Relaxed structures from a DFT study of C on Si's site next to interstitial F in Si (Fd-3m)

They can include metastable forms and reference structures, such as a clean host or a free molecule. Learned potentials proposed many of the starting structures, and made any amorphous part.

A periodic cell (CFSi255, charge +1), relaxed in HSE06:
257
Lattice="-10.8781 10.8781 10.8781 10.8781 -10.8781 10.8781 10.8781 10.8781 -10.8781" pbc="T T T"
Si 9.519 9.523 -9.518
Si 8.158 10.883 -8.156
Si 6.794 9.52 -6.796
Si 6.794 14.953 -6.793
Si 8.176 8.162 -5.456
Si 10.886 5.442 -5.443
Si 5.431 10.877 -5.429
Si 8.153 13.595 -5.434
Si 5.436 16.314 -5.436
Si 14.964 4.088 -4.066
Si 6.833 6.769 -4.114
Si 12.242 6.802 -4.08
Si 9.515 9.52 -4.074
Si 6.792 12.235 -4.072
Si 4.075 14.952 -4.073
Si 5.494 8.179 -2.775
Si 16.325 2.724 -2.713
Si 8.186 5.425 -2.729
Si 13.598 5.443 -2.716
Si 10.881 8.162 -2.722
Si 8.149 10.877 -2.712
Si 5.431 13.59 -2.712
Si 2.718 16.317 -2.718
Si 2.71 10.824 -2.647
Si 4.379 6.473 -1.66
Si 14.963 1.364 -1.357
Si 6.878 3.996 -1.392
Si 12.24 4.07 -1.366
Si 9.528 6.795 -1.361
Si 9.514 12.236 -1.358
Si 6.792 14.952 -1.356
Si 1.383 4.177 -1.27
Si 6.796 9.512 -1.339
Si 4.065 12.233 -1.346
F 3.209 7.15 -0.486
Si 0.002 0.009 0.003
Si 5.437 0.002 0.002
Si 16.338 0.021 0.003
Si 2.724 2.727 -0.005
Si 8.202 2.673 0.006
Si 13.6 2.72 0.002
Si 5.552 5.331 -0.011
Si 10.883 5.433 0
Si 8.171 8.155 0.001
Si 13.594 8.159 -0.008
Si 5.366 10.824 0.01
Si 2.71 13.601 0.009
Si 8.133 13.574 0.003
Si 0.179 5.668 0.219
Si 2.238 8.205 0.482
Si 3.989 4.177 1.336
Si 6.8 6.804 1.348
Si 4.077 -1.357 1.362
Si 9.504 -1.349 1.362
Si 14.968 -1.348 1.358
Si 1.359 1.373 1.361
Si 6.765 1.392 1.362
Si 12.239 1.36 1.361
Si 17.708 1.394 1.362
Si 9.521 4.077 1.362
Si 14.957 4.081 1.363
Si -1.288 4.156 1.374
Si 12.238 6.799 1.364
C 1.27 6.854 1.448
Si -1.324 9.461 1.374
Si 9.522 9.521 1.364
Si 1.348 12.249 1.372
Si 6.761 12.2 1.363
Si 4.079 14.959 1.364
Si 1.365 17.677 1.354
Si 3.989 9.505 1.454
Si 2.5 5.668 2.54
Si 0.11 7.988 2.61
Si 5.439 -2.717 2.723
Si 10.87 -2.715 2.718
Si 16.319 -2.716 2.716
Si 2.716 0.009 2.717
Si 8.137 0.02 2.722
Si 13.599 0.001 2.72
Si -0.004 2.728 2.723
Si 10.879 2.717 2.726
Si 16.317 2.72 2.723
Si 5.382 2.789 2.704
Si -2.724 5.434 2.726
Si 8.154 5.442 2.718
Si 13.595 5.431 2.729
Si 5.422 8.145 2.729
Si 10.879 8.163 2.728
Si -2.695 10.842 2.727
Si 8.154 10.875 2.722
Si -0.007 13.608 2.726
Si 5.437 13.597 2.724
Si 2.726 16.322 2.724
Si 0.008 19.042 2.712
Si 2.69 10.921 2.782
Si 1.345 4.156 4.007
Si 3.996 6.809 4.024
Si 1.346 9.461 4.043
Si 4.09 -4.078 4.091
Si 9.518 -4.078 4.081
Si 1.359 -1.355 4.079
Si 6.795 -1.354 4.083
Si 12.233 -1.357 4.075
Si -1.363 1.363 4.082
Si 4.07 1.383 4.065
Si 9.512 1.363 4.083
Si 14.955 1.358 4.084
Si 6.781 4.092 4.072
Si 12.238 4.065 4.096
Si -1.336 6.781 4.055
Si 9.516 6.8 4.08
Si 14.954 6.796 4.083
Si 6.795 9.515 4.077
Si -1.357 12.228 4.076
Si 4.084 12.262 4.11
Si 1.366 14.961 4.081
Si -1.348 17.675 4.067
Si 10.879 -5.436 5.443
Si 2.721 -2.714 5.438
Si 8.158 -2.719 5.443
Si 13.596 -2.723 5.426
Si -0.003 0.005 5.439
Si 5.432 0.016 5.429
Si 10.875 -0.003 5.443
Si 8.146 2.727 5.433
Si 2.711 2.775 5.387
Si -0.007 5.434 5.443
Si 5.386 5.446 5.396
Si 10.875 5.437 5.44
Si -2.697 8.156 5.416
Si 2.716 8.169 5.447
Si 8.154 8.159 5.439
Si 13.595 8.158 5.441
Si -0.007 10.842 5.414
Si 5.443 10.879 5.445
Si -2.715 13.589 5.434
Si 5.457 -5.436 5.459
Si 13.595 2.696 5.464
Si 2.72 13.611 5.456
Si 9.525 -6.786 6.816
Si 6.827 -4.077 6.83
Si 12.249 -4.074 6.797
Si 9.52 -1.363 6.802
Si 14.936 -1.366 6.801
Si 4.079 -1.349 6.792
Si 12.235 1.322 6.836
Si 1.358 1.394 6.767
Si 6.794 1.364 6.793
Si -1.366 4.075 6.804
Si 4.069 4.085 6.789
Si 9.511 4.079 6.795
Si -4.066 6.795 6.785
Si 1.357 6.797 6.797
Si 6.767 6.801 6.771
Si 12.234 6.799 6.8
Si -6.801 9.517 6.799
Si -1.357 9.505 6.798
Si 4.083 9.522 6.804
Si 9.515 9.524 6.803
Si -4.066 12.213 6.785
Si 1.365 12.211 6.779
Si 6.804 12.242 6.803
Si -1.342 14.944 6.785
Si 13.608 -5.546 8.045
Si 2.716 0.021 8.137
Si 5.432 2.724 8.15
Si 8.138 5.442 8.14
Si -5.43 8.158 8.149
Si -5.424 13.563 8.143
Si 0.01 13.577 8.147
Si 10.893 -8.089 8.215
Si 8.201 -5.432 8.211
Si 5.437 -2.714 8.156
Si 10.868 -2.733 8.175
Si 8.153 0.001 8.155
Si -0.003 2.72 8.158
Si 10.873 2.718 8.16
Si -2.723 5.436 8.162
Si 2.717 5.441 8.158
Si 0.002 8.151 8.162
Si 5.442 8.164 8.16
Si 10.875 8.161 8.158
Si -8.161 10.88 8.16
Si -2.713 10.863 8.157
Si 2.724 10.877 8.163
Si 8.169 10.894 8.166
Si 9.532 -9.495 9.527
Si 6.808 -6.793 9.528
Si 4.08 -4.077 9.518
Si 6.793 -1.356 9.515
Si 1.361 -1.348 9.507
Si 4.076 1.364 9.513
Si 9.488 1.383 9.514
Si 1.356 4.081 9.519
Si 6.785 4.087 9.512
Si 12.233 4.08 9.518
Si -6.793 6.799 9.512
Si -1.363 6.796 9.522
Si 4.08 6.801 9.517
Si 9.506 6.8 9.507
Si -9.521 9.521 9.521
Si -4.08 9.517 9.52
Si 1.369 9.508 9.519
Si 6.806 9.529 9.519
Si -6.798 12.235 9.517
Si -1.333 12.206 9.512
Si 9.573 -4.069 9.602
Si 12.143 -1.374 9.608
Si 8.21 -8.103 10.887
Si 5.439 -5.437 10.881
Si 8.151 -2.709 10.881
Si -0.001 0.001 10.876
Si 5.434 -0.001 10.873
Si 10.816 0.042 10.907
Si 2.717 2.72 10.876
Si 8.141 2.733 10.878
Si -5.44 5.439 10.88
Si -0.009 5.432 10.881
Si 5.435 5.443 10.878
Si 10.873 5.443 10.871
Si -8.154 8.161 10.873
Si -2.722 8.158 10.881
Si 2.728 8.158 10.881
Si 8.16 8.164 10.876
Si 0.015 10.861 10.882
Si 6.801 -4.081 12.24
Si 4.078 -1.37 12.228
Si 6.818 1.333 12.233
Si 1.358 1.36 12.237
Si -1.376 4.065 12.238
Si 4.085 4.071 12.235
Si 9.517 4.083 12.232
Si -4.081 6.799 12.241
Si 1.355 6.799 12.237
Si 6.799 6.802 12.234
Si 5.435 -2.727 13.595
Si 2.715 -0.017 13.583
Si -0.006 2.717 13.597
Si 5.451 2.699 13.588
Si -2.721 5.437 13.6
Si 2.719 5.433 13.593
Si 8.162 5.442 13.589
Si 4.086 1.328 14.931
Si 6.812 4.066 14.939
Si 4.081 6.795 14.947
Si 6.799 -1.373 14.954
Si 1.357 -1.349 14.971
Si -1.364 1.363 14.964
Si -4.075 4.079 14.964
Si 1.357 4.077 14.954
Si -0.003 0.02 16.339
Si 5.44 -0.015 16.31
Si -2.714 2.727 16.329
Si 2.713 2.673 16.274
Si 5.448 5.425 16.29
Si 4.111 3.996 17.598
Si 1.358 1.392 17.711

A periodic cell (CFSi255, charge -1), relaxed in HSE06:
257
Lattice="-10.8781 10.8781 10.8781 10.8781 -10.8781 10.8781 10.8781 10.8781 -10.8781" pbc="T T T"
Si 8.161 10.878 -8.159
Si 6.8 9.518 -6.799
Si 12.23 9.514 -6.799
Si 8.154 8.152 -5.44
Si 5.443 10.879 -5.435
Si 14.953 4.102 -4.057
Si 6.791 6.786 -4.087
Si 12.233 6.794 -4.082
Si 9.515 9.514 -4.079
Si 6.807 12.237 -4.07
Si 4.08 14.964 -4.08
Si 16.312 2.725 -2.711
Si 8.156 5.432 -2.726
Si 13.595 5.473 -2.685
Si 10.876 8.149 -2.725
Si 5.434 8.153 -2.728
Si 2.72 10.879 -2.719
Si 8.172 10.878 -2.704
Si 5.441 13.602 -2.718
Si 14.954 1.362 -1.356
Si 1.355 4.084 -1.357
Si 6.791 4.072 -1.372
Si 12.233 4.076 -1.364
Si 4.075 6.776 -1.382
Si 9.511 6.793 -1.366
Si 1.36 9.52 -1.357
Si 6.793 9.511 -1.366
Si 12.237 9.51 -1.375
Si 4.082 12.239 -1.36
Si 5.441 -0.001 0
Si 2.717 2.717 -0.003
Si 8.154 2.719 -0.006
Si 13.595 2.722 0.003
Si -0.004 5.447 0.004
Si 5.434 5.431 -0.006
Si 10.876 5.433 -0.009
Si 2.722 8.148 -0.011
Si 8.147 8.15 -0.008
Si -0.001 10.879 0.003
Si 5.444 10.879 0.001
Si 2.719 13.609 -0.012
Si 9.531 9.489 1.331
Si 4.079 -1.361 1.36
Si 14.957 -1.36 1.359
Si 1.352 1.364 1.36
Si 6.8 1.359 1.36
Si 12.23 1.36 1.355
Si 17.678 1.36 1.36
Si 4.076 4.075 1.358
Si 9.515 4.08 1.356
Si 14.958 4.081 1.365
Si 1.36 6.802 1.362
Si 6.793 6.793 1.353
Si 12.237 6.783 1.352
Si -1.364 9.523 1.364
Si 4.082 9.513 1.355
Si 1.362 12.242 1.355
Si 6.811 12.229 1.368
Si 4.082 14.957 1.359
Si 1.36 17.676 1.358
Si -1.359 20.395 1.358
Si 16.319 -2.719 2.718
Si 2.714 0 2.72
Si 8.161 0 2.72
Si 13.592 0 2.719
Si -0.01 2.731 2.719
Si 5.443 2.723 2.72
Si 10.877 2.723 2.719
Si 16.319 2.719 2.721
Si 2.72 5.439 2.72
Si 13.607 5.447 2.722
Si 8.172 5.455 2.719
Si -0.001 8.161 2.721
Si 5.444 8.159 2.72
Si 10.938 8.165 2.716
Si 2.722 10.878 2.719
Si 8.188 10.878 2.719
Si -0.001 13.595 2.718
Si 5.444 13.597 2.719
Si 2.72 16.317 2.719
Si -0.01 19.025 2.72
Si 4.076 -4.075 4.081
Si 9.515 -4.08 4.083
Si 6.8 -1.359 4.079
Si 12.23 -1.36 4.084
Si -1.359 1.361 4.081
Si 4.079 1.361 4.079
Si 9.519 1.362 4.081
Si 14.957 1.36 4.08
Si -4.079 4.082 4.083
Si 1.36 4.08 4.081
Si 6.807 4.088 4.079
Si 12.241 4.086 4.076
Si -1.361 6.801 4.081
Si 4.082 6.799 4.08
Si 9.552 6.817 4.073
Si 1.363 9.514 4.084
Si 6.811 9.527 4.071
Si -1.364 12.233 4.075
Si 4.082 12.243 4.084
Si 1.36 14.955 4.077
Si -1.378 17.658 4.076
Si 5.434 -5.431 5.445
Si 10.876 -5.433 5.448
Si 2.716 -2.717 5.442
Si 8.154 -2.719 5.445
Si 13.595 -2.722 5.436
Si -0.001 0 5.442
Si 5.441 0.001 5.439
Si -2.716 2.721 5.443
Si 2.72 2.719 5.442
Si 8.162 2.724 5.441
Si 13.598 2.723 5.438
Si 0 5.439 5.441
Si 5.441 5.441 5.443
Si 10.887 5.449 5.439
Si -2.721 8.157 5.44
Si 8.175 8.166 5.431
Si -0.001 10.877 5.436
Si 5.444 10.877 5.438
Si -2.732 13.589 5.43
Si 2.722 13.608 5.45
Si 8.147 13.606 5.447
Si -0.004 16.309 5.435
Si 10.868 0 5.45
Si 2.719 8.147 5.451
Si 12.257 6.865 6.732
Si 9.511 -6.793 6.805
Si 6.791 -4.072 6.811
Si 12.233 -4.076 6.803
Si 4.08 -1.355 6.801
Si 9.5 -1.357 6.818
Si 14.954 -1.362 6.795
Si 1.363 1.357 6.805
Si 6.799 1.363 6.801
Si 12.238 1.361 6.799
Si -1.352 4.077 6.806
Si 4.08 4.078 6.805
Si 9.526 4.086 6.797
Si -4.078 6.796 6.802
Si 1.363 6.778 6.819
Si 6.81 6.806 6.792
Si -1.361 9.517 6.797
Si 4.082 9.517 6.799
Si 9.552 9.524 6.78
Si -4.126 12.228 6.75
Si 1.36 12.236 6.796
Si 6.793 12.245 6.805
Si -1.369 14.948 6.79
Si 13.595 -5.473 8.124
Si 13.591 5.476 8.121
Si 10.887 8.158 8.148
Si -2.748 10.877 8.129
Si 8.172 10.878 8.143
Si -5.449 13.589 8.142
Si 10.876 -8.149 8.164
Si 8.156 -5.432 8.165
Si 5.429 -2.711 8.175
Si 10.874 -2.716 8.166
Si 2.729 0.003 8.166
Si 8.13 0.001 8.188
Si 0.009 2.72 8.169
Si 5.439 2.716 8.162
Si 10.878 2.722 8.158
Si -2.717 5.437 8.161
Si 2.713 5.402 8.196
Si 8.161 5.441 8.156
Si -5.439 8.162 8.155
Si 0 8.156 8.159
Si 5.441 8.154 8.157
Si -8.149 10.875 8.151
Si 2.72 10.877 8.158
Si -0.004 13.594 8.151
Si 9.515 -9.514 9.517
Si 6.791 -6.786 9.526
Si 9.509 -4.07 9.527
Si -1.326 1.354 9.537
Si 4.078 1.372 9.535
Si 9.517 1.362 9.52
Si -4.068 4.072 9.525
Si 6.8 4.082 9.515
Si 12.241 4.1 9.498
Si -6.798 6.8 9.512
Si -1.352 6.792 9.52
Si 4.08 6.792 9.519
Si 9.526 6.801 9.511
Si -4.079 9.515 9.516
Si 1.36 9.517 9.518
Si 6.807 9.519 9.509
Si -6.799 12.233 9.516
Si -1.378 12.235 9.499
Si 4.064 -4.019 9.578
Si 6.752 -1.35 9.567
Si 1.379 4.013 9.585
Si 8.154 -8.152 10.879
Si 5.429 -5.422 10.886
Si 8.146 -2.711 10.887
Si 0.06 -0.003 10.884
Si 5.371 0.006 10.945
Si -2.703 2.712 10.886
Si 8.157 2.721 10.877
Si -5.437 5.437 10.874
Si 0.009 5.429 10.878
Si 5.439 5.435 10.881
Si 10.878 5.439 10.876
Si -8.158 8.159 10.875
Si -2.716 8.154 10.876
Si 2.72 8.155 10.879
Si 8.162 8.157 10.874
Si -0.01 10.878 10.867
Si 5.443 10.877 10.874
Si 2.706 -2.633 10.965
Si 2.708 2.611 10.987
Si 9.5 -6.78 12.241
Si 6.752 -4.031 12.248
Si 6.792 1.364 12.233
Si -1.326 4.061 12.244
Si 4.078 4.063 12.226
Si 9.517 4.077 12.236
Si -4.071 6.79 12.238
Si 1.363 6.792 12.241
Si 6.799 6.796 12.234
Si -1.359 9.516 12.236
Si 3.906 -1.153 12.445
Si 1.492 1.11 12.488
Si 8.13 -5.41 13.598
Si 5.371 -2.653 13.604
F 0.352 0 13.597
C 2.808 0 13.598
Si 8.147 0 13.598
Si 0.06 2.713 13.601
Si 5.371 2.652 13.591
Si -2.706 5.423 13.598
Si 2.729 5.431 13.595
Si 8.13 5.41 13.597
Si -5.435 8.155 13.597
Si -0.001 8.155 13.598
Si 1.492 -1.11 14.707
Si 3.906 1.153 14.751
Si 6.752 4.031 14.948
Si 4.078 -4.063 14.969
Si 6.792 -1.364 14.962
Si -1.347 1.389 14.986
Si -4.085 4.085 14.964
Si 1.359 4.095 14.965
Si 4.08 6.797 14.952
Si 2.708 -2.611 16.209
Si 2.706 2.633 16.23
Si 5.439 -5.435 16.314
Si 0.06 0.003 16.311
Si 5.371 -0.007 16.25
Si 5.429 5.422 16.309
Si 4.064 4.019 17.617
Si 4.078 -1.372 17.661
Si 1.359 1.367 17.692
Si 1.363 -1.357 20.39
Si -0.001 0 21.753

A periodic cell (CFSi255, charge +1), relaxed in DD-r2SCAN (8.5% exact exchange):
257
Lattice="-10.8755 10.8755 10.8755 10.8755 -10.8755 10.8755 10.8755 10.8755 -10.8755" pbc="T T T"
Si 9.516 9.522 -9.515
Si 10.881 8.162 -8.163
Si 8.156 10.881 -8.153
Si 6.792 9.518 -6.794
Si 6.792 14.95 -6.791
Si 8.171 8.16 -5.452
Si 10.883 5.441 -5.441
Si 5.429 10.875 -5.428
Si 8.151 13.592 -5.432
Si 5.434 16.31 -5.434
Si 14.959 4.086 -4.065
Si 6.826 6.768 -4.108
Si 12.238 6.801 -4.078
Si 9.512 9.518 -4.073
Si 6.79 12.233 -4.071
Si 4.074 14.949 -4.071
Si 5.485 8.179 -2.767
Si 16.321 2.723 -2.712
Si 8.183 5.424 -2.727
Si 13.594 5.441 -2.715
Si 10.878 8.16 -2.72
Si 8.146 10.875 -2.711
Si 5.429 13.587 -2.711
Si 2.716 16.313 -2.717
Si 2.709 10.823 -2.647
Si 4.371 6.475 -1.653
Si 14.958 1.364 -1.356
Si 6.876 3.995 -1.391
Si 12.237 4.07 -1.365
Si 9.525 6.794 -1.36
Si 9.511 12.233 -1.357
Si 6.79 14.949 -1.355
Si 1.383 4.177 -1.271
Si 1.27 9.499 -1.271
Si 6.794 9.511 -1.338
Si 4.064 12.231 -1.345
F 3.195 7.125 -0.476
Si 0.002 0.009 0.003
Si 5.435 0.002 0.003
Si 16.333 0.021 0.003
Si 2.723 2.727 -0.004
Si 8.199 2.673 0.007
Si 13.596 2.719 0.003
Si 5.55 5.332 -0.013
Si 10.879 5.432 0.001
Si 8.168 8.154 0.002
Si 13.59 8.157 -0.008
Si 5.366 10.823 0.009
Si 2.709 13.598 0.009
Si 8.131 13.571 0.003
Si 5.435 16.313 0.002
Si 0.176 5.666 0.217
Si 2.24 8.199 0.478
Si 3.99 4.177 1.335
Si 6.798 6.802 1.348
Si 4.075 -1.357 1.363
Si 9.502 -1.348 1.362
Si 14.964 -1.347 1.358
Si 1.358 1.373 1.361
Si 6.763 1.391 1.362
Si 12.235 1.36 1.361
Si 17.703 1.393 1.362
Si 9.519 4.076 1.362
Si 14.952 4.08 1.363
Si -1.289 4.155 1.374
Si 12.235 6.797 1.364
Si -1.326 9.461 1.375
Si 3.989 9.499 1.449
Si 9.52 9.519 1.364
Si 1.347 12.245 1.371
Si 6.76 12.198 1.363
Si 4.077 14.955 1.364
Si 1.363 17.674 1.355
C 1.268 6.857 1.451
Si 2.502 5.666 2.543
Si 0.105 7.99 2.614
Si 5.437 -2.716 2.723
Si 10.866 -2.714 2.718
Si 16.314 -2.716 2.716
Si 2.715 0.009 2.717
Si 8.134 0.02 2.722
Si 13.596 0.001 2.72
Si -0.005 2.728 2.723
Si 10.876 2.716 2.726
Si 16.312 2.72 2.723
Si 5.381 2.789 2.704
Si -2.724 5.434 2.726
Si 8.151 5.44 2.718
Si 13.591 5.431 2.729
Si 5.42 8.143 2.728
Si 10.876 8.161 2.728
Si -2.696 10.841 2.727
Si 8.151 10.872 2.722
Si -0.007 13.604 2.726
Si 5.435 13.593 2.724
Si 2.725 16.318 2.724
Si 2.69 10.915 2.779
Si 1.344 4.155 4.007
Si 3.996 6.808 4.025
Si 1.344 9.461 4.045
Si 4.088 -4.076 4.091
Si 9.515 -4.077 4.081
Si 1.358 -1.354 4.078
Si 6.793 -1.354 4.082
Si 12.23 -1.356 4.074
Si -1.363 1.363 4.082
Si 4.069 1.383 4.065
Si 9.509 1.363 4.083
Si 14.951 1.358 4.083
Si 6.779 4.091 4.072
Si 12.234 4.065 4.095
Si -1.338 6.78 4.057
Si 9.513 6.799 4.079
Si 14.949 6.795 4.082
Si 6.792 9.513 4.076
Si -1.357 12.226 4.076
Si 4.082 12.257 4.108
Si 1.365 14.958 4.08
Si -1.35 17.671 4.069
Si 10.876 -5.435 5.443
Si 2.72 -2.714 5.437
Si 8.156 -2.718 5.443
Si 13.592 -2.722 5.426
Si -0.004 0.006 5.438
Si 5.43 0.016 5.428
Si 10.872 -0.003 5.443
Si 8.144 2.726 5.432
Si 2.71 2.774 5.388
Si -0.008 5.434 5.442
Si 5.385 5.445 5.396
Si 10.872 5.436 5.44
Si -2.698 8.154 5.417
Si 2.715 8.167 5.446
Si 8.151 8.158 5.438
Si 13.591 8.157 5.441
Si -0.008 10.841 5.415
Si 5.441 10.877 5.444
Si -2.715 13.586 5.433
Si 5.454 -5.435 5.458
Si 13.591 2.696 5.463
Si 2.718 13.607 5.454
Si 9.522 -6.784 6.815
Si 6.824 -4.076 6.829
Si 12.246 -4.073 6.796
Si 9.518 -1.363 6.802
Si 14.932 -1.365 6.8
Si 4.077 -1.349 6.791
Si 12.231 1.323 6.834
Si 1.356 1.393 6.767
Si 6.792 1.363 6.793
Si -1.366 4.075 6.802
Si 4.068 4.085 6.788
Si 9.508 4.079 6.794
Si -4.066 6.794 6.785
Si 1.356 6.795 6.796
Si 6.765 6.8 6.77
Si 12.23 6.797 6.799
Si -6.8 9.515 6.799
Si -1.358 9.503 6.798
Si 4.081 9.521 6.803
Si 9.512 9.522 6.801
Si -4.066 12.21 6.784
Si 1.363 12.21 6.779
Si 6.801 12.239 6.802
Si -1.342 14.941 6.784
Si 13.607 -5.543 8.044
Si 2.715 0.021 8.136
Si 5.43 2.723 8.149
Si 8.136 5.441 8.14
Si -5.43 8.156 8.149
Si -5.423 13.56 8.141
Si 0.008 13.575 8.146
Si 10.89 -8.087 8.213
Si 8.198 -5.431 8.209
Si 5.435 -2.713 8.155
Si 10.866 -2.732 8.174
Si 8.15 0.001 8.153
Si -0.004 2.72 8.157
Si 10.87 2.718 8.159
Si -2.723 5.435 8.16
Si 2.716 5.44 8.157
Si 0.001 8.149 8.161
Si 5.439 8.162 8.159
Si 10.871 8.159 8.157
Si -8.16 10.878 8.159
Si -2.713 10.861 8.156
Si 2.723 10.875 8.162
Si 8.166 10.892 8.164
Si 9.529 -9.492 9.525
Si 6.806 -6.791 9.526
Si 4.078 -4.076 9.516
Si 6.791 -1.355 9.513
Si 1.36 -1.347 9.506
Si 4.074 1.364 9.511
Si 9.486 1.381 9.512
Si 1.355 4.08 9.517
Si 6.784 4.086 9.51
Si 12.23 4.08 9.517
Si -6.793 6.797 9.511
Si -1.364 6.795 9.52
Si 4.078 6.8 9.516
Si 9.503 6.799 9.506
Si -9.52 9.519 9.519
Si -4.08 9.515 9.519
Si 1.368 9.506 9.517
Si 6.803 9.527 9.517
Si -6.797 12.233 9.515
Si -1.334 12.204 9.51
Si 9.569 -4.068 9.598
Si 8.206 -8.102 10.884
Si 5.437 -5.435 10.878
Si 8.148 -2.708 10.879
Si -0.001 0.001 10.874
Si 5.432 0 10.871
Si 10.815 0.04 10.904
Si 2.716 2.719 10.874
Si 8.14 2.731 10.876
Si -0.01 5.431 10.879
Si 5.433 5.441 10.876
Si 10.87 5.442 10.869
Si -8.153 8.159 10.872
Si -2.722 8.157 10.879
Si 2.726 8.157 10.879
Si 8.157 8.162 10.874
Si 0.014 10.859 10.88
Si 6.798 -4.08 12.238
Si 4.077 -1.369 12.226
Si 6.815 1.334 12.231
Si 1.357 1.36 12.234
Si -1.377 4.065 12.235
Si 4.083 4.07 12.233
Si 9.514 4.082 12.229
Si -4.081 6.797 12.239
Si 1.354 6.797 12.235
Si 6.797 6.801 12.232
Si 5.433 -2.726 13.593
Si 2.714 -0.016 13.58
Si -0.007 2.716 13.594
Si 5.448 2.7 13.586
Si -2.721 5.436 13.598
Si 2.717 5.432 13.59
Si 8.16 5.441 13.587
Si 4.084 1.328 14.928
Si 6.81 4.066 14.936
Si 4.079 6.794 14.944
Si 6.796 -1.372 14.951
Si 1.356 -1.348 14.968
Si -1.364 1.363 14.961
Si -4.075 4.079 14.961
Si 1.356 4.076 14.951
Si -0.004 0.02 16.335
Si 5.438 -0.015 16.307
Si -2.714 2.726 16.326
Si 2.711 2.673 16.271
Si 5.446 5.424 16.287
Si 4.109 3.995 17.594
Si 1.356 1.391 17.706
